Relaxed structures from a DFT study of an O vacancy near the interface of orthorhombic Hf0.5Zr0.5O2(100) on amorphous SiO2

They can include metastable forms and reference structures, such as a clean host or a free molecule. Learned potentials proposed many of the starting structures, and made any amorphous part.

A periodic cell (Hf50O347Si74Zr50, charge +1, net moment 1 μB), relaxed in HSE06:
521
Lattice="11.3553 11.343 0 -11.2586 11.343 0 0 0 25.8547" pbc="T T T"
O -1.626 7.976 0.027
O -1.557 19.328 0.001
O -0.11 10.26 0.064
O -4.512 12.416 0.145
O 2.926 17.343 0.145
O -0.049 21.605 0.052
O 2.875 6.015 0.174
O 4.948 7.662 0.239
O 6.788 12.403 0.204
O 0.338 6.778 0.329
O -6.358 7.66 0.257
O 7.267 8.848 0.252
O -4.041 8.851 0.297
O -1.949 13.219 0.259
O 9.358 13.217 0.273
O 0.408 18.128 0.304
O -8.848 10.931 0.368
O 2.45 10.934 0.385
O -6.35 15.493 0.408
O 4.942 15.475 0.432
Zr -2.138 15.467 0.936
Zr -2.193 4.112 0.962
Hf 1.092 4.976 0.968
Zr -8.837 13.181 0.957
Zr 2.463 13.181 0.956
Hf 1.141 16.32 0.955
Hf -7.75 9.301 1.066
Hf 3.552 9.304 1.075
Zr -0.014 8.592 1.204
Zr 0.042 19.937 1.193
Zr 4.647 5.854 1.3
Zr -4.473 10.715 1.273
Zr 6.836 10.682 1.3
Zr 4.689 17.189 1.3
Hf -3.08 7.39 1.421
Hf -0.803 11.949 1.44
Hf 10.513 11.947 1.441
Hf -5.338 14.132 1.35
Hf 5.961 14.121 1.384
Hf -3.022 18.74 1.39
O -2.522 10.748 1.761
O 8.798 10.745 1.76
O -7.007 12.961 1.786
O 4.286 12.955 1.796
O -0.348 15.056 1.841
O -0.396 3.701 1.855
O -4.728 6.202 1.891
O 1.853 8.461 1.906
O -4.663 17.554 1.867
O 1.908 19.803 1.903
O -5.969 10.093 2.413
O 5.32 10.091 2.425
O -3.565 14.677 2.419
O 7.737 14.666 2.447
O 0.934 1.089 2.467
O 2.02 3.404 2.453
O 0.978 12.437 2.466
O 2.066 14.755 2.458
O -2.421 5.607 2.602
O -1.393 7.927 2.571
O -2.364 16.959 2.585
O -1.347 19.275 2.554
O 3.212 5.587 2.665
O -7.153 7.929 2.679
O 4.154 7.92 2.665
O -0.283 10.234 2.698
O -4.773 12.377 2.737
O 3.261 16.935 2.675
O -0.221 21.571 2.695
O 6.521 12.365 2.766
O 0.71 6.142 2.943
O 0.761 17.498 2.946
O -3.806 8.665 2.996
O 7.491 8.698 2.955
O -8.285 10.746 3.031
O 3.014 10.743 3.036
O -5.957 15.387 3.003
O 5.343 15.377 3.031
O -1.513 1.627 3.11
O -1.465 12.982 3.103
Zr 0.265 2.843 3.618
Zr 2.424 7.327 3.622
Zr -6.655 11.854 3.612
Zr 4.636 11.852 3.624
Zr 0.309 14.194 3.616
Zr -4.197 16.463 3.643
Zr 2.475 18.671 3.627
Zr -4.251 5.115 3.665
Zr -2.04 9.694 3.729
Zr 9.271 9.694 3.72
Hf 3.436 4.076 4.018
Hf -0.997 6.302 4.021
Hf -5.65 8.593 3.971
Hf 5.654 8.591 3.965
Hf -10.043 10.879 3.985
Hf 1.253 10.884 3.986
Hf -3.304 13.163 4.016
Hf 8 13.155 4.03
Hf 3.48 15.424 4.034
Hf -0.95 17.64 4.019
O -0.951 4.245 4.531
O -5.474 6.534 4.504
O 5.841 6.538 4.474
O 1.26 8.798 4.515
O -3.195 11.111 4.531
O 8.115 11.102 4.539
O -7.743 13.328 4.47
O 3.565 13.342 4.479
O -0.906 15.59 4.526
O 1.322 20.137 4.53
O 0.523 1.277 5.034
O -6.234 10.345 5.026
O 5.075 10.346 5.037
O 0.567 12.633 5.033
O 2.762 5.814 5.123
O -1.722 8.097 5.066
O -3.949 14.906 5.053
O 7.359 14.904 5.072
O -1.672 19.434 5.056
O 1.691 3.548 5.235
O -2.823 5.829 5.227
O -2.777 17.167 5.223
O 2.815 17.167 5.157
O -7.346 8.079 5.287
O 3.955 8.082 5.264
O -0.582 10.383 5.281
O -5.056 12.64 5.337
O 1.737 14.901 5.253
O -0.532 21.715 5.277
O 6.255 12.639 5.355
O 0.195 6.533 5.721
O -4.325 8.831 5.678
O 6.979 8.824 5.668
O -8.826 11.084 5.727
O 2.485 11.099 5.715
O -6.563 15.607 5.714
O 4.738 15.614 5.739
O 0.241 17.871 5.742
O -2.075 13.377 5.755
O 9.24 13.368 5.76
Zr -2.171 4.079 6.286
Zr 4.576 6.345 6.281
Zr 0.084 8.635 6.273
Zr -4.435 10.896 6.281
Zr 6.865 10.888 6.287
Zr -8.947 13.141 6.283
Zr 2.36 13.143 6.291
Zr -2.147 15.424 6.296
Zr 4.635 17.688 6.299
Zr 0.126 19.968 6.271
Hf -3.167 7.437 6.588
Hf -7.654 9.679 6.613
Hf 3.656 9.684 6.609
Hf -0.884 11.985 6.617
Hf 10.429 11.97 6.61
Hf -3.139 18.764 6.588
Hf 1.371 5.134 6.658
Hf -5.393 14.225 6.658
Hf 5.904 14.222 6.675
Hf 1.419 16.478 6.683
O -4.863 6.249 7.13
O 1.928 8.579 7.138
O -4.833 17.582 7.111
O -0.343 3.968 7.178
O 8.687 10.845 7.187
O -2.62 10.86 7.185
O -7.122 13.086 7.19
O 4.187 13.096 7.2
O -0.31 15.347 7.182
O 1.973 19.902 7.178
O 0.84 1.122 7.601
O -1.405 7.968 7.65
O -5.902 10.253 7.63
O 0.879 12.493 7.603
O -1.361 19.29 7.647
O 3.149 5.665 7.693
O 5.411 10.244 7.658
O -3.632 14.787 7.714
O 7.69 14.78 7.718
O -2.505 5.689 7.833
O -0.264 10.233 7.835
O -2.495 17.037 7.846
O 3.2 17.019 7.774
O -0.217 21.55 7.833
O 2.002 3.386 7.941
O -7.022 7.986 7.881
O 4.273 7.99 7.856
O -4.723 12.517 7.983
O 6.576 12.507 7.985
O 2.045 14.75 7.955
O 0.764 6.282 8.336
O -3.766 8.612 8.318
O 7.527 8.574 8.322
O -1.509 1.749 8.424
O -8.23 10.807 8.408
O 3.076 10.84 8.371
O -1.478 13.112 8.434
O -6.017 15.289 8.425
O 5.3 15.32 8.444
O 0.82 17.59 8.414
Zr -4.307 5.188 8.872
Zr 2.498 7.448 8.872
Zr 9.223 9.731 8.88
Zr -2.062 9.763 8.89
Zr -6.505 12.009 8.95
Zr -4.329 16.558 8.916
Zr 2.557 18.783 8.9
Zr 0.204 2.868 8.952
Zr 4.796 11.988 8.96
Zr 0.227 14.254 8.966
Hf -1.082 6.441 9.185
Hf -5.576 8.766 9.244
Hf -10.085 10.779 9.155
Hf 1.23 10.846 9.158
Hf -1.072 17.742 9.175
Hf 5.7 8.711 9.275
Hf 8.013 13.248 9.334
Hf 3.422 4.034 9.359
Hf -3.316 13.281 9.358
Hf 3.443 15.391 9.393
O -5.527 6.648 9.669
O 5.693 6.617 9.666
O 1.205 8.786 9.655
O 1.23 20.068 9.682
O -0.961 4.362 9.815
O -0.996 15.684 9.813
O -3 11.289 9.991
O 8.315 11.269 9.97
O -7.709 13.288 10.043
O 3.601 13.35 10
O 0.673 1.171 10.112
O 0.703 12.597 10.11
O 2.726 5.827 10.246
O -1.706 8.18 10.241
O -6.074 10.501 10.193
O -1.634 19.498 10.247
O 5.174 10.475 10.25
O -2.872 5.98 10.393
O -0.58 10.414 10.385
O 7.398 15.044 10.388
O -3.943 15.054 10.412
O -2.864 17.326 10.404
O -0.541 21.704 10.373
O -7.378 8.223 10.528
O 3.881 8.214 10.512
O 2.8 17.211 10.455
O 1.615 3.524 10.623
O -5.046 12.806 10.635
O 6.276 12.789 10.612
O 1.655 14.973 10.65
O 7.03 8.959 10.928
O 0.013 6.572 11.016
O -4.311 8.94 10.965
O -6.586 15.662 11.042
O -2.12 2.199 11.134
O 2.275 10.887 11.102
O 4.752 15.693 11.064
O -0.1 17.821 11.105
O -9.079 10.711 11.222
O -2.081 13.586 11.183
Zr 4.689 17.761 11.286
Zr 4.444 6.426 11.421
Zr 0.126 8.686 11.45
Zr -2.218 4.289 11.481
Zr -9.085 12.842 11.534
Zr 2.225 12.94 11.509
Zr -2.208 15.641 11.506
Zr 0.14 19.982 11.454
Zr 6.754 10.949 11.682
Zr -4.59 10.959 11.683
Hf 10.048 11.744 11.673
Hf -1.277 11.781 11.699
Hf 1.242 5.269 11.839
Hf -3.042 18.902 11.838
Hf -3.074 7.565 11.852
Hf 6.078 14.364 12.044
Hf 1.272 16.812 11.991
O 6.365 6.432 12.13
Hf -5.384 14.368 12.095
O -4.841 6.302 12.155
O 1.846 19.207 12.208
O 1.817 8.279 12.275
Hf 3.355 9.542 12.298
Hf -8.044 9.313 12.376
O -0.417 3.99 12.487
O 0.268 1.472 12.622
O -2.872 11.138 12.596
O 8.486 11.084 12.585
O 0.339 12.917 12.613
O -0.34 15.463 12.575
O 3.01 5.837 12.817
O -1.442 8.245 12.89
O -1.383 19.502 12.904
O -0.249 21.603 12.945
O -2.47 5.814 12.991
O -6.275 10.323 13.048
O -0.348 10.387 12.975
O -7.881 12.319 13.032
O 3.505 12.347 12.954
O -2.542 17.147 13.017
O -6.756 7.486 13.147
O 4.589 7.803 13.127
O 5.165 10.426 13.083
O -5.263 12.539 13.115
O 6.181 12.595 13.102
O -3.736 3.778 13.208
O 2.005 14.723 13.249
O -3.874 15.154 13.221
O 1.896 3.281 13.26
Si 0.291 2.877 13.401
Si 0.378 14.297 13.43
O 4.688 14.642 13.439
Si 6.065 7.294 13.541
O -4.107 8.237 13.546
O 7.267 8.317 13.524
Si -5.214 7.109 13.58
O -6.742 14.745 13.556
O 0.808 5.861 13.754
Si -6.551 11.785 13.781
Si 4.846 11.9 13.754
Si -0.977 9.321 14.036
O 1.179 17.174 13.966
Si -0.947 20.602 14.039
Si -3.407 5.123 14.146
O 2.705 9.889 14.149
Si -3.567 16.51 14.131
O -8.71 9.65 14.21
Si 3.369 14.944 14.242
Si 2.28 6.142 14.308
Si 3.161 3.514 14.379
O -4.78 5.915 14.609
O 3.488 16.502 14.619
O -4.89 17.396 14.568
O 0.31 8.752 14.809
O -0.275 2.728 14.851
O -0.204 14.089 14.88
O 0.275 19.98 14.89
O 9.153 9.657 15.089
O 2.901 4.903 15.152
O 2.529 7.466 15.174
Si 1.881 8.959 15.159
O -2.098 9.62 15.163
Si 2.186 17.283 15.229
O -6.574 11.95 15.409
O 4.772 12.113 15.372
Si 1.813 20.229 15.355
O -2.541 5.012 15.499
O -8.398 13.714 15.483
O 2.993 13.963 15.467
O -2.779 16.326 15.518
O 2.506 18.797 15.637
O 0.241 0.327 15.975
O 0.499 11.807 16.088
Si -0.268 1.837 16.193
Si -0.174 13.261 16.282
Si 4.183 13.293 16.343
Si -7.175 13.147 16.368
O -2.076 18.755 16.438
O -1.719 7.386 16.491
O -6.155 14.418 16.519
O 5.222 14.533 16.534
Si 9.03 9.019 16.592
O 9.539 13.056 16.606
O 1.924 16.448 16.603
Si -2.02 8.974 16.669
O 1.823 9.615 16.654
O -0.525 16.616 16.712
Si -2.021 17.159 16.691
Si -1.856 5.8 16.756
O -1.668 12.987 16.767
O 1.673 21.001 16.787
O -0.464 5.055 17.098
Si 0.631 10.581 17.164
Si -3.214 12.848 17.168
Si 0.399 21.914 17.188
O 0.576 2.682 17.28
O 0.583 14.241 17.3
O 7.608 9.308 17.36
O -0.778 9.764 17.37
O -3.73 14.364 17.423
Si 0.681 15.85 17.437
O -0.974 21.046 17.386
O -3.417 9.161 17.51
O 7.588 14.446 17.504
O 3.695 12.849 17.828
Si -5.214 14.89 17.756
Si 6.111 14.957 17.814
O -7.633 12.756 17.879
Si 8.819 13.547 17.957
Si -0.155 3.844 18.14
O -2.669 5.596 18.119
O -5.134 16.471 18.102
O 6.146 16.537 18.18
O -2.573 16.83 18.159
O -10.777 11.473 18.525
O -3.401 12.031 18.549
O 0.997 11.315 18.559
O 8.317 12.247 18.745
O -1.476 3.122 18.774
Si 6.97 8.954 18.839
Si -3.954 5.818 19.034
Si -4.127 8.923 18.98
O 0.739 16.068 19.029
Si -3.919 17.156 18.968
O 7.269 7.402 19.105
O -5.756 14.106 19.054
O 5.563 14.124 19.078
O 5.371 9.066 19.184
O 0.763 4.36 19.333
O -5.733 9.137 19.255
Si -7.065 13.215 19.35
Si 4.248 13.229 19.327
O -3.962 7.378 19.356
O 1.241 6.951 19.718
O 1.55 18.423 19.683
O 7.715 9.94 19.881
Si -2.83 11.415 19.922
O -1.243 11.441 19.897
O -3.363 9.892 20.029
Si 0.282 11.001 19.974
O 0.758 20.829 20.024
O 0.433 9.415 20.146
Si 8.478 11.344 20.065
O -6.631 11.893 20.14
O 4.679 11.898 20.108
Si 0.297 22.349 20.051
Si 1.265 16.945 20.258
O -3.85 5.037 20.437
Si 1.196 5.476 20.387
O 3.001 8.79 20.449
O 10.008 11.07 20.41
O -7.998 14.047 20.401
O 3.294 14.028 20.377
O -3.825 16.515 20.432
O -8.109 8.902 20.542
Si 1.466 8.289 20.609
Si 4.613 8.828 20.618
Si 1.723 19.721 20.619
Si -6.502 8.9 20.685
O 2.672 5.166 20.934
O 2.654 16.442 20.873
O -10.271 11.871 21.146
O 0.92 11.813 21.194
O -3.294 12.313 21.166
O -6.165 15.687 21.243
O 5.094 15.72 21.241
O 7.901 12.197 21.278
Si 3.567 3.94 21.443
O -6.053 7.52 21.4
O 5.136 7.485 21.361
Si 3.575 15.265 21.421
O 0.248 17.022 21.527
O 0.21 5.519 21.676
O 5.013 9.979 21.689
Si 4.664 11.542 21.695
Si -6.56 11.581 21.731
Si -4.67 16.015 21.705
Si 6.608 15.955 21.709
O -6.094 10.045 21.761
O 1.009 7.963 22.13
O 1.137 19.394 22.101
O -3.955 14.681 22.247
O 3.234 11.789 22.338
O 7.234 14.594 22.281
O -7.992 11.771 22.402
Si -3.997 13.082 22.373
O 5.696 12.444 22.548
O -5.519 12.555 22.487
Si 7.207 13.001 22.451
Si -9.564 12.027 22.577
Si 1.673 12.009 22.586
O -4.799 5.769 22.842
Si 0.436 6.621 22.849
O -4.779 17.166 22.84
Si 0.523 18.037 22.775
Si -5.807 7.035 22.924
Si 5.437 7.063 22.898
O 3.347 3.703 23.037
O 3.346 15.023 23.012
O 1.394 2.15 23.187
O 1.381 13.477 23.197
O -0.925 6.739 23.702
O 4.077 6.706 23.674
O 6.144 8.262 23.75
O -10.084 10.941 23.676
O 1.211 10.916 23.699
O -3.179 12.765 23.744
O 4.167 18.042 23.673
O -0.825 18.115 23.663
O -5.089 8.207 23.798
O 8.065 12.724 23.8
O 1.686 17.598 23.798
O 1.606 6.236 23.878
Si 2.518 14.197 24.139
Si 2.509 2.873 24.151
Si 2.818 6.959 24.686
Si 2.883 18.294 24.658
O -7.94 13.106 24.983
O 3.335 13.09 24.968
O 2.655 8.483 25.194
O 2.72 19.815 25.18
Si -1.122 6.434 25.295
Si -5.412 8.679 25.286
Si 5.878 8.693 25.264
Si -10.162 11.104 25.265
Si 1.138 11.096 25.283
Si 7.965 13.238 25.301
Si -3.324 13.252 25.255
Si -1.046 17.791 25.256
O 1.871 3.588 25.515
O 1.907 14.925 25.509
O -0.564 16.147 25.527
O -0.626 4.794 25.557
O -3.804 14.752 25.635
O -6.087 10.105 25.651
O 5.213 10.113 25.671
O 7.486 14.739 25.671
O 0.597 1.222 25.8
O 0.636 12.561 25.805
O -2.596 17.244 25.817
O -2.666 5.887 25.85
